Relaxed structures from a DFT study of EtOH adsorbed on bare β-Mo2N(001)

They can include metastable forms and reference structures, such as a clean host or a free molecule. Learned potentials proposed many of the starting structures, and made any amorphous part.

A slab (C2H6Mo64N32O), relaxed in r2SCAN+rVV10 with the first 48 atoms held:
105
Lattice="12.0144 0 0 0 12.0144 0 0 0 27" pbc="T T F"
Mo 3.004 0 5
Mo 9.011 0 5
Mo 0 3.004 5
Mo 6.007 3.004 5
Mo 3.004 6.007 5
Mo 9.011 6.007 5
Mo 0 9.011 5
Mo 6.007 9.011 5
N 4.505 1.502 5.111
N 10.513 1.502 5.111
N 1.502 4.505 5.111
N 7.509 4.505 5.111
N 4.505 7.509 5.111
N 10.513 7.509 5.111
N 1.502 10.513 5.111
N 7.509 10.513 5.111
Mo 0 0 5.221
Mo 6.007 0 5.221
Mo 3.004 3.004 5.221
Mo 9.011 3.004 5.221
Mo 0 6.007 5.221
Mo 6.007 6.007 5.221
Mo 3.004 9.011 5.221
Mo 9.011 9.011 5.221
Mo 1.502 1.502 6.975
Mo 7.509 1.502 6.975
Mo 4.505 4.505 6.975
Mo 10.513 4.505 6.975
Mo 1.502 7.509 6.975
Mo 7.509 7.509 6.975
Mo 4.505 10.513 6.975
Mo 10.513 10.513 6.975
N 3.004 0 7.085
N 9.011 0 7.085
N 0 3.004 7.085
N 6.007 3.004 7.085
N 3.004 6.007 7.085
N 9.011 6.007 7.085
N 0 9.011 7.085
N 6.007 9.011 7.085
Mo 4.505 1.502 7.196
Mo 10.513 1.502 7.196
Mo 1.502 4.505 7.196
Mo 7.509 4.505 7.196
Mo 4.505 7.509 7.196
Mo 10.513 7.509 7.196
Mo 1.502 10.513 7.196
Mo 7.509 10.513 7.196
N 7.507 1.5 9.04
N 1.501 1.502 9.079
N 4.507 4.504 9.08
N 10.507 4.501 9.081
N 1.503 7.511 9.086
N 7.508 7.507 9.079
N 4.51 10.518 9.079
N 10.511 10.514 9.082
Mo 6.016 0.011 9.171
Mo 3.003 3.007 9.184
Mo 8.994 2.99 9.178
Mo 6.008 6.003 9.189
Mo 12.011 6.004 9.19
Mo 3.011 9.019 9.19
Mo 9.015 9.009 9.183
Mo -0.001 12.012 9.187
Mo 9.005 0.013 9.319
Mo 6.016 2.997 9.317
Mo 12.013 3.002 9.306
Mo 3.003 6.007 9.309
Mo 9.012 6.009 9.305
Mo 0 9.011 9.31
Mo 6.005 9.009 9.305
Mo 3.001 12.013 9.306
Mo 4.492 1.489 10.966
Mo 10.53 1.509 10.971
Mo 1.508 4.504 10.969
Mo 7.518 4.517 10.971
Mo 4.505 7.501 10.973
Mo 10.511 7.514 10.968
Mo 1.495 10.513 10.973
Mo 7.499 10.495 10.966
Mo 1.506 1.501 11.068
Mo 7.514 1.524 11.107
Mo 4.506 4.499 11.067
Mo 10.544 4.535 11.067
Mo 1.501 7.505 11.073
Mo 7.508 7.523 11.067
Mo 4.48 10.486 11.069
Mo 10.501 10.522 11.07
N 9.04 3.018 11.322
N 6.001 12.005 11.323
N 3.004 3.003 11.368
N 0.011 6.018 11.382
N 6.007 6.01 11.367
N 2.992 8.999 11.376
N 9.015 9.012 11.367
N 0.001 12.013 11.369
O 7.451 1.414 13.368
H 7.438 4.162 13.38
H 7.07 0.527 13.454
H 5.695 2.458 13.775
C 6.691 2.316 14.217
C 7.424 3.621 14.337
H 8.457 3.47 14.651
H 6.917 4.267 15.055
H 6.589 1.837 15.194

A slab (C2H6Mo64N32O), relaxed in r2SCAN+rVV10 with the first 48 atoms held:
105
Lattice="12.0144 0 0 0 12.0144 0 0 0 27" pbc="T T F"
Mo 3.004 0 5
Mo 9.011 0 5
Mo 0 3.004 5
Mo 6.007 3.004 5
Mo 3.004 6.007 5
Mo 9.011 6.007 5
Mo 0 9.011 5
Mo 6.007 9.011 5
N 4.505 1.502 5.111
N 10.513 1.502 5.111
N 1.502 4.505 5.111
N 7.509 4.505 5.111
N 4.505 7.509 5.111
N 10.513 7.509 5.111
N 1.502 10.513 5.111
N 7.509 10.513 5.111
Mo 0 0 5.221
Mo 6.007 0 5.221
Mo 3.004 3.004 5.221
Mo 9.011 3.004 5.221
Mo 0 6.007 5.221
Mo 6.007 6.007 5.221
Mo 3.004 9.011 5.221
Mo 9.011 9.011 5.221
Mo 1.502 1.502 6.975
Mo 7.509 1.502 6.975
Mo 4.505 4.505 6.975
Mo 10.513 4.505 6.975
Mo 1.502 7.509 6.975
Mo 7.509 7.509 6.975
Mo 4.505 10.513 6.975
Mo 10.513 10.513 6.975
N 3.004 0 7.085
N 9.011 0 7.085
N 0 3.004 7.085
N 6.007 3.004 7.085
N 3.004 6.007 7.085
N 9.011 6.007 7.085
N 0 9.011 7.085
N 6.007 9.011 7.085
Mo 4.505 1.502 7.196
Mo 10.513 1.502 7.196
Mo 1.502 4.505 7.196
Mo 7.509 4.505 7.196
Mo 4.505 7.509 7.196
Mo 10.513 7.509 7.196
Mo 1.502 10.513 7.196
Mo 7.509 10.513 7.196
N 4.508 10.514 9.039
N 1.504 1.5 9.082
N 7.505 1.497 9.079
N 4.506 4.508 9.079
N 10.512 4.504 9.086
N 1.507 7.513 9.081
N 7.507 7.511 9.08
N 10.513 10.512 9.079
Mo 0.001 0.003 9.187
Mo 2.999 3.005 9.183
Mo 9.004 2.995 9.19
Mo 0.004 6.01 9.19
Mo 6.006 6.011 9.189
Mo 3.02 9.024 9.178
Mo 9.011 9.008 9.184
Mo 5.998 12.003 9.171
Mo 9.014 0.002 9.306
Mo 0 3.003 9.31
Mo 6.009 3.006 9.305
Mo 3.002 6.005 9.305
Mo 9.011 6.007 9.309
Mo 0.002 9.013 9.306
Mo 5.999 9.018 9.317
Mo 3.01 12.002 9.319
Mo 4.516 1.52 10.966
Mo 10.519 1.501 10.973
Mo 1.503 4.501 10.969
Mo 7.509 4.513 10.973
Mo 4.497 7.498 10.972
Mo 10.507 7.511 10.969
Mo 1.485 10.505 10.971
Mo 7.521 10.525 10.966
Mo 1.514 1.492 11.07
Mo 7.533 1.529 11.069
Mo 4.506 4.492 11.068
Mo 10.513 4.509 11.073
Mo 1.47 7.479 11.067
Mo 7.509 7.516 11.067
Mo 4.5 10.493 11.106
Mo 10.509 10.513 11.068
N 6.013 0.01 11.323
N 2.975 8.996 11.32
N -0.001 0.001 11.368
N 2.999 3.003 11.367
N 9.022 3.014 11.376
N 6.008 6.004 11.366
N 12.002 5.996 11.382
N 9.011 9.012 11.368
H 4.71 7.848 13.357
O 4.532 10.606 13.366
H 4.874 11.507 13.466
H 6.32 9.641 13.827
C 5.303 9.73 14.232
C 4.628 8.39 14.311
H 3.572 8.49 14.558
H 5.12 7.77 15.062
H 5.346 10.202 15.217

A slab (C2H6Mo64N32O), relaxed in r2SCAN+rVV10 with the first 48 atoms held:
105
Lattice="12.0144 0 0 0 12.0144 0 0 0 27" pbc="T T F"
Mo 3.004 0 5
Mo 9.011 0 5
Mo 0 3.004 5
Mo 6.007 3.004 5
Mo 3.004 6.007 5
Mo 9.011 6.007 5
Mo 0 9.011 5
Mo 6.007 9.011 5
N 4.505 1.502 5.111
N 10.513 1.502 5.111
N 1.502 4.505 5.111
N 7.509 4.505 5.111
N 4.505 7.509 5.111
N 10.513 7.509 5.111
N 1.502 10.513 5.111
N 7.509 10.513 5.111
Mo 0 0 5.221
Mo 6.007 0 5.221
Mo 3.004 3.004 5.221
Mo 9.011 3.004 5.221
Mo 0 6.007 5.221
Mo 6.007 6.007 5.221
Mo 3.004 9.011 5.221
Mo 9.011 9.011 5.221
Mo 1.502 1.502 6.975
Mo 7.509 1.502 6.975
Mo 4.505 4.505 6.975
Mo 10.513 4.505 6.975
Mo 1.502 7.509 6.975
Mo 7.509 7.509 6.975
Mo 4.505 10.513 6.975
Mo 10.513 10.513 6.975
N 3.004 0 7.085
N 9.011 0 7.085
N 0 3.004 7.085
N 6.007 3.004 7.085
N 3.004 6.007 7.085
N 9.011 6.007 7.085
N 0 9.011 7.085
N 6.007 9.011 7.085
Mo 4.505 1.502 7.196
Mo 10.513 1.502 7.196
Mo 1.502 4.505 7.196
Mo 7.509 4.505 7.196
Mo 4.505 7.509 7.196
Mo 10.513 7.509 7.196
Mo 1.502 10.513 7.196
Mo 7.509 10.513 7.196
N 4.506 4.503 9.039
N 1.508 1.505 9.079
N 7.506 1.503 9.08
N 10.511 4.505 9.078
N 1.504 7.508 9.082
N 7.504 7.505 9.08
N 4.505 10.513 9.08
N 10.514 10.513 9.086
Mo 0.007 0.005 9.191
Mo 6.007 0.003 9.189
Mo 3.019 3.011 9.171
Mo 9.01 3.002 9.185
Mo 5.993 5.994 9.173
Mo 12.013 6.013 9.182
Mo 3.001 9.009 9.188
Mo 9.006 9.006 9.19
Mo 9.011 -0.001 9.309
Mo 6.001 3.013 9.318
Mo 12.012 3.001 9.303
Mo 3.014 5.999 9.318
Mo 9.011 6.007 9.305
Mo 0 9.011 9.31
Mo 6.007 9.011 9.306
Mo 3.002 12.012 9.306
Mo 4.494 1.494 10.971
Mo 10.505 1.503 10.972
Mo 1.483 4.497 10.966
Mo 7.522 4.515 10.968
Mo 4.516 7.523 10.971
Mo 10.518 7.508 10.971
Mo 1.503 10.506 10.971
Mo 7.509 10.519 10.97
Mo 1.467 1.476 11.068
Mo 7.507 1.508 11.067
Mo 4.51 4.511 11.107
Mo 10.516 4.503 11.067
Mo 1.512 7.495 11.071
Mo 7.538 7.535 11.068
Mo 4.504 10.511 11.069
Mo 10.51 10.512 11.073
N 2.985 2.996 11.313
N 6.024 6.024 11.319
N 6.009 -0.001 11.368
N 9.012 3.005 11.368
N 12.011 6.009 11.363
N 3.003 9.009 11.37
N 9.02 9.021 11.38
N 12.002 12.002 11.379
H 4.889 1.833 13.432
O 4.425 4.569 13.354
H 3.494 4.46 13.592
H 6.252 3.85 13.83
C 5.248 3.794 14.259
C 4.782 2.367 14.387
H 3.737 2.308 14.699
H 5.392 1.836 15.12
H 5.249 4.305 15.226

A slab (C2H6Mo64N32O), relaxed in r2SCAN+rVV10 with the first 48 atoms held:
105
Lattice="12.0144 0 0 0 12.0144 0 0 0 27" pbc="T T F"
Mo 3.004 0 5
Mo 9.011 0 5
Mo 0 3.004 5
Mo 6.007 3.004 5
Mo 3.004 6.007 5
Mo 9.011 6.007 5
Mo 0 9.011 5
Mo 6.007 9.011 5
N 4.505 1.502 5.111
N 10.513 1.502 5.111
N 1.502 4.505 5.111
N 7.509 4.505 5.111
N 4.505 7.509 5.111
N 10.513 7.509 5.111
N 1.502 10.513 5.111
N 7.509 10.513 5.111
Mo 0 0 5.221
Mo 6.007 0 5.221
Mo 3.004 3.004 5.221
Mo 9.011 3.004 5.221
Mo 0 6.007 5.221
Mo 6.007 6.007 5.221
Mo 3.004 9.011 5.221
Mo 9.011 9.011 5.221
Mo 1.502 1.502 6.975
Mo 7.509 1.502 6.975
Mo 4.505 4.505 6.975
Mo 10.513 4.505 6.975
Mo 1.502 7.509 6.975
Mo 7.509 7.509 6.975
Mo 4.505 10.513 6.975
Mo 10.513 10.513 6.975
N 3.004 0 7.085
N 9.011 0 7.085
N 0 3.004 7.085
N 6.007 3.004 7.085
N 3.004 6.007 7.085
N 9.011 6.007 7.085
N 0 9.011 7.085
N 6.007 9.011 7.085
Mo 4.505 1.502 7.196
Mo 10.513 1.502 7.196
Mo 1.502 4.505 7.196
Mo 7.509 4.505 7.196
Mo 4.505 7.509 7.196
Mo 10.513 7.509 7.196
Mo 1.502 10.513 7.196
Mo 7.509 10.513 7.196
N 4.504 10.511 9.039
N 1.504 1.5 9.081
N 7.503 1.498 9.081
N 4.505 4.505 9.08
N 10.513 4.506 9.086
N 1.507 7.513 9.08
N 7.506 7.51 9.081
N 10.512 10.513 9.078
Mo -0.001 0.004 9.182
Mo 3.003 3.001 9.189
Mo 9.006 3 9.19
Mo 0.006 6.014 9.19
Mo 6.009 6.009 9.186
Mo 3.015 9.02 9.177
Mo 9.01 9.008 9.184
Mo 5.994 12.005 9.178
Mo 9.01 -0.001 9.305
Mo 0 3.004 9.309
Mo 6.006 3.003 9.306
Mo 3.004 6.007 9.307
Mo 9.011 6.008 9.309
Mo 0 9.011 9.305
Mo 5.998 9.022 9.318
Mo 3.014 12.005 9.318
Mo 4.515 1.517 10.971
Mo 10.518 1.5 10.971
Mo 1.502 4.499 10.973
Mo 7.507 4.512 10.97
Mo 4.493 7.491 10.968
Mo 10.506 7.51 10.972
Mo 1.48 10.502 10.965
Mo 7.53 10.522 10.967
Mo 1.503 1.496 11.069
Mo 7.54 1.53 11.069
Mo 4.506 4.508 11.07
Mo 10.512 4.505 11.072
Mo 1.476 7.489 11.07
Mo 7.505 7.516 11.069
Mo 4.511 10.515 11.103
Mo 10.516 10.514 11.068
N 6.025 0.013 11.323
N 2.993 9.005 11.331
N 12.013 0.001 11.367
N 3.001 3.005 11.371
N 9.022 3.016 11.379
N 6.008 6.01 11.37
N 12.005 5.998 11.375
N 9.013 9.011 11.367
O 4.476 10.409 13.342
H 4.22 1.134 13.515
H 3.594 10.146 13.634
H 6.071 11.517 13.89
C 5.078 11.319 14.292
C 4.287 0.577 14.459
H 3.265 0.377 14.793
H 4.771 1.223 15.193
H 5.182 10.785 15.239

A slab (C2H6Mo64N32O), relaxed in rev-vdW-DF2 with the first 48 atoms held:
105
Lattice="12.0456 0 0 0 12.0456 0 0 0 27.0702" pbc="T T F"
Mo 3.012 0 5.013
Mo 9.034 0 5.013
Mo 0 3.012 5.013
Mo 6.023 3.012 5.013
Mo 3.012 6.023 5.013
Mo 9.034 6.023 5.013
Mo 0 9.034 5.013
Mo 6.023 9.034 5.013
N 4.517 1.506 5.124
N 10.54 1.506 5.124
N 1.506 4.517 5.124
N 7.529 4.517 5.124
N 4.517 7.529 5.124
N 10.54 7.529 5.124
N 1.506 10.54 5.124
N 7.529 10.54 5.124
Mo 0 0 5.235
Mo 6.023 0 5.235
Mo 3.012 3.012 5.235
Mo 9.034 3.012 5.235
Mo 0 6.023 5.235
Mo 6.023 6.023 5.235
Mo 3.012 9.034 5.235
Mo 9.034 9.034 5.235
Mo 1.506 1.506 6.993
Mo 7.529 1.506 6.993
Mo 4.517 4.517 6.993
Mo 10.54 4.517 6.993
Mo 1.506 7.529 6.993
Mo 7.529 7.529 6.993
Mo 4.517 10.54 6.993
Mo 10.54 10.54 6.993
N 3.012 0 7.103
N 9.034 0 7.103
N 0 3.012 7.103
N 6.023 3.012 7.103
N 3.012 6.023 7.103
N 9.034 6.023 7.103
N 0 9.034 7.103
N 6.023 9.034 7.103
Mo 4.517 1.506 7.215
Mo 10.54 1.506 7.215
Mo 1.506 4.517 7.215
Mo 7.529 4.517 7.215
Mo 4.517 7.529 7.215
Mo 10.54 7.529 7.215
Mo 1.506 10.54 7.215
Mo 7.529 10.54 7.215
N 1.505 1.506 9.105
N 7.526 1.506 9.068
N 4.519 4.515 9.107
N 10.537 4.514 9.107
N 1.506 7.529 9.111
N 7.529 7.527 9.104
N 4.52 10.544 9.104
N 10.538 10.542 9.108
Mo 6.031 0.011 9.194
Mo 3.011 3.014 9.208
Mo 9.021 3.001 9.2
Mo 6.023 6.02 9.211
Mo 12.043 6.02 9.212
Mo 3.017 9.04 9.212
Mo 9.039 9.034 9.204
Mo 12.043 12.044 9.21
Mo 3.01 -0.001 9.326
Mo 9.028 0.01 9.338
Mo 6.029 3.004 9.337
Mo 12.044 3.009 9.326
Mo 3.011 6.023 9.329
Mo 9.034 6.022 9.325
Mo 0 9.035 9.329
Mo 6.02 9.031 9.324
Mo 4.506 1.496 11.007
Mo 10.555 1.513 11.01
Mo 1.51 4.517 11.009
Mo 7.535 4.528 11.008
Mo 4.516 7.523 11.012
Mo 10.539 7.532 11.009
Mo 1.5 10.54 11.012
Mo 7.52 10.521 11.006
Mo 1.511 1.505 11.101
Mo 7.539 1.511 11.14
Mo 4.517 4.511 11.1
Mo 10.565 4.542 11.101
Mo 1.505 7.527 11.105
Mo 7.529 7.535 11.1
Mo 4.499 10.518 11.102
Mo 10.529 10.546 11.104
N 9.054 3.026 11.341
N 6.016 12.036 11.341
N 0.001 0 11.386
N 3.011 3.011 11.387
N 0.009 6.031 11.398
N 6.021 6.025 11.385
N 3.003 9.026 11.393
N 9.037 9.032 11.383
O 7.597 1.358 13.399
H 7.454 0.396 13.512
H 7.194 4.033 13.511
H 5.677 2.078 13.829
C 6.685 2.081 14.285
C 7.2 3.485 14.473
H 8.225 3.486 14.867
H 6.65 1.537 15.241
H 6.544 4.036 15.163

A slab (C2H6Mo64N32O), relaxed in vdW-DF2 with the first 48 atoms held:
105
Lattice="12.3616 0 0 0 12.3616 0 0 0 27.7803" pbc="T T F"
Mo 3.091 0 5.144
Mo 9.271 0 5.144
Mo 0 3.091 5.144
Mo 6.181 3.091 5.144
Mo 3.091 6.181 5.144
Mo 9.271 6.181 5.144
Mo 0 9.271 5.144
Mo 6.181 9.271 5.144
N 4.635 1.545 5.259
N 10.817 1.545 5.259
N 1.545 4.635 5.259
N 7.726 4.635 5.259
N 4.635 7.726 5.259
N 10.817 7.726 5.259
N 1.545 10.817 5.259
N 7.726 10.817 5.259
Mo 0 0 5.372
Mo 6.181 0 5.372
Mo 3.091 3.091 5.372
Mo 9.271 3.091 5.372
Mo 0 6.181 5.372
Mo 6.181 6.181 5.372
Mo 3.091 9.271 5.372
Mo 9.271 9.271 5.372
Mo 1.545 1.545 7.177
Mo 7.726 1.545 7.177
Mo 4.635 4.635 7.177
Mo 10.817 4.635 7.177
Mo 1.545 7.726 7.177
Mo 7.726 7.726 7.177
Mo 4.635 10.817 7.177
Mo 10.817 10.817 7.177
N 3.091 0 7.29
N 9.271 0 7.29
N 0 3.091 7.29
N 6.181 3.091 7.29
N 3.091 6.181 7.29
N 9.271 6.181 7.29
N 0 9.271 7.29
N 6.181 9.271 7.29
Mo 4.635 1.545 7.404
Mo 10.817 1.545 7.404
Mo 1.545 4.635 7.404
Mo 7.726 4.635 7.404
Mo 4.635 7.726 7.404
Mo 10.817 7.726 7.404
Mo 1.545 10.817 7.404
Mo 7.726 10.817 7.404
N 7.725 1.542 9.316
Mo 6.191 0.009 9.442
N 1.544 1.545 9.357
N 4.637 4.633 9.361
N 10.809 4.628 9.364
N 1.548 7.729 9.368
N 7.725 7.726 9.357
N 4.642 10.823 9.357
N 10.814 10.819 9.362
Mo 12.358 -0.001 9.46
Mo 3.091 3.097 9.457
Mo 9.254 3.071 9.463
Mo 6.176 6.179 9.458
Mo 12.359 6.178 9.464
Mo 3.1 9.281 9.466
Mo 9.274 9.273 9.46
Mo 3.09 0 9.615
Mo 9.265 0.012 9.631
Mo 0.001 3.093 9.616
Mo 6.194 3.082 9.63
Mo 3.09 6.181 9.62
Mo 9.274 6.183 9.614
Mo -0.001 9.272 9.62
Mo 6.182 9.272 9.616
Mo 4.615 1.53 11.314
Mo 10.84 1.557 11.316
Mo 1.553 4.633 11.319
Mo 7.737 4.66 11.316
Mo 4.637 7.717 11.32
Mo 10.813 7.734 11.319
Mo 1.535 10.819 11.319
Mo 7.71 10.799 11.314
Mo 1.553 1.544 11.408
Mo 7.746 1.565 11.447
Mo 4.646 4.625 11.413
Mo 10.85 4.673 11.412
Mo 1.543 7.723 11.416
Mo 7.728 7.731 11.409
Mo 4.598 10.782 11.412
Mo 10.81 10.822 11.412
N 6.17 12.354 11.637
N 0.001 0.002 11.695
N 3.091 3.093 11.691
N 9.297 3.119 11.663
N 0.013 6.195 11.711
N 6.181 6.185 11.691
N 3.074 9.256 11.707
N 9.272 9.273 11.694
O 7.634 1.388 13.759
H 6.826 0.861 13.899
H 7.287 3.392 14.274
H 9.767 2.944 14.352
C 7.691 2.496 14.755
C 9.132 2.686 15.201
H 7.042 2.214 15.586
H 9.518 1.778 15.669
H 9.182 3.502 15.927
